Relaxed structures: Cd0.25Mg0.75S0.9375Se0.0625/GaAs on Ge(110)

Each layer is strained to the substrate's lattice, and an alloy is one quasirandom cell.

A superlattice of the two layers (As32Cd8Ga32Mg24S30Se2), relaxed in r2SCAN:
128
Lattice="7.9903 0 0 0 11.3 0 0 0 32.3447" pbc="T T T"
S 2.036 4.046 1.045
S 5.948 4.033 1.033
Cd 7.981 5.599 0.987
S 1.998 9.726 0.979
S 5.991 9.667 1.045
Cd 4.016 11.293 1.01
Cd 7.968 11.284 0.99
Mg 3.998 5.511 1.068
Mg 1.999 2.681 3.11
Mg 5.991 2.682 3.108
S 4.062 6.824 3.113
Cd 2.012 8.298 3.082
Mg 5.979 8.306 3.091
S 3.996 1.3 3.199
S 7.989 1.302 3.173
S 7.925 6.877 3.189
S 2.01 4.113 5.106
S 5.982 4.1 5.11
Mg 4.002 5.508 5.149
S 5.97 9.704 5.102
Mg 7.978 11.089 5.071
Mg 4.007 11.156 5.149
Mg 7.986 5.477 5.16
S 2.018 9.753 5.166
S 3.999 1.295 7.117
Se 7.987 1.305 7.105
Mg 2.064 2.755 7.137
Mg 5.927 2.754 7.137
S 7.989 6.929 7.118
Mg 2.01 8.3 7.129
Mg 5.981 8.312 7.125
S 3.998 6.88 7.173
S 2.013 9.65 9.148
S 2.068 4.04 9.211
S 5.918 4.024 9.21
Mg 4 5.518 9.213
Cd 7.981 5.503 9.22
S 5.978 9.593 9.203
Cd 4.013 11.197 9.231
Cd 7.973 11.146 9.27
S 0 1.313 11.338
Mg 2.009 2.699 11.252
Mg 5.982 2.698 11.258
S 4.065 6.815 11.275
Cd 2.022 8.295 11.269
Mg 5.977 8.301 11.255
S 3.996 1.289 11.356
S 7.929 6.867 11.362
S 2.012 4.112 13.246
S 5.978 9.718 13.236
Mg 7.979 11.102 13.249
S 5.982 4.094 13.261
Mg 4.004 5.502 13.32
S 2.014 9.769 13.324
Mg 4.01 11.156 13.334
Mg 7.986 5.472 13.355
Se -0.001 1.299 15.322
S 3.998 1.28 15.348
Mg 2.066 2.773 15.277
Mg 5.926 2.772 15.295
S 3.999 6.941 15.334
S 7.989 6.94 15.339
Mg 1.997 8.362 15.313
Mg 5.995 8.372 15.282
As 2.005 4.358 17.311
As 5.987 4.361 17.319
As 2.004 9.976 17.327
As 5.988 9.973 17.314
Ga 3.997 0.061 17.412
Ga 0.001 5.727 17.402
Ga 3.995 5.74 17.417
Ga 0 0.034 17.457
As 0 1.585 19.34
As 3.996 1.585 19.322
Ga 1.999 3.006 19.335
Ga 5.992 3.007 19.34
As 0.001 7.236 19.327
As 3.995 7.237 19.344
Ga 5.99 8.651 19.349
Ga 2.001 8.652 19.356
Ga 0 0.166 21.34
Ga 3.995 0.162 21.322
Ga 0 5.808 21.321
Ga 3.995 5.803 21.332
As 1.996 4.392 21.351
As 5.994 4.394 21.354
As 5.994 10.049 21.355
As 1.996 10.05 21.359
As -0.001 1.573 23.341
As 3.995 1.571 23.326
As 0 7.219 23.325
As 3.995 7.217 23.336
Ga 1.998 2.984 23.352
Ga 5.992 2.984 23.352
Ga 1.998 8.632 23.351
Ga 5.992 8.632 23.351
Ga 3.995 0.156 25.32
Ga 7.989 0.155 25.332
Ga -0.001 5.807 25.323
Ga 3.995 5.808 25.338
As 1.997 4.394 25.357
As 5.992 4.394 25.355
As 1.997 10.044 25.351
As 5.992 10.043 25.355
As 3.995 1.569 27.317
As 7.989 1.565 27.329
As 0 7.223 27.317
As 3.994 7.225 27.334
Ga 1.996 2.981 27.362
Ga 5.993 2.982 27.359
Ga 1.997 8.636 27.355
Ga 5.992 8.636 27.365
Ga -0.001 0.161 29.326
Ga 3.994 0.16 29.308
Ga 0 5.82 29.313
Ga 3.993 5.839 29.341
As 2.001 4.413 29.361
As 5.988 4.418 29.354
As 1.999 10.048 29.364
As 5.989 10.047 29.38
As 3.996 1.548 31.298
As 7.987 1.567 31.306
Ga 2.003 2.924 31.303
Ga 5.985 2.926 31.288
As 0.001 7.199 31.308
Ga 2.022 8.543 31.294
Ga 5.967 8.538 31.313
As 3.992 7.134 31.394
